Relaxed crystal structures

MgF2 (P42/mnm), relaxed in PBE0:
{"group": "P4_2/mnm", "cell": {"a": 4.639, "c": 3.056}, "sites": [["Mg", "2a", 0, 0, 0], ["F", "4f", 0.3034, 0.3034, 0]]}

K3MgF5 (P4/mmm), relaxed in r2SCAN:
{"group": "P4/mmm", "cell": {"a": 3.923, "c": 9.223}, "sites": [["Mg", "1a", 0, 0, 0], ["F", "2f", 0, 0.5, 0], ["F", "2g", 0, 0, 0.2176], ["K", "2h", 0.5, 0.5, 0.2126], ["K", "1b", 0, 0, 0.5], ["F", "1d", 0.5, 0.5, 0.5]]}

KMg2F5 (P-62m), relaxed in r2SCAN:
{"group": "P-62m", "cell": {"a": 5.757, "c": 3.869}, "sites": [["K", "1b", 0, 0, 0.5], ["Mg", "2c", "1/3", "2/3", 0], ["F", "2d", "1/3", "2/3", 0.5], ["F", "3f", 0.3275, 0, 0]]}

KF3 (I4/mcm), relaxed in r2SCAN:
{"group": "I4/mcm", "cell": {"a": 6.027, "c": 6.885}, "sites": [["K", "4a", 0, 0, 0.25], ["F", "4d", 0, 0.5, 0], ["F", "8h", 0.2005, 0.7005, 0]]}

KF (Pm-3m), relaxed in r2SCAN:
{"group": "Pm-3m", "cell": {"a": 3.179}, "sites": [["K", "1a", 0, 0, 0], ["F", "1b", 0.5, 0.5, 0.5]]}
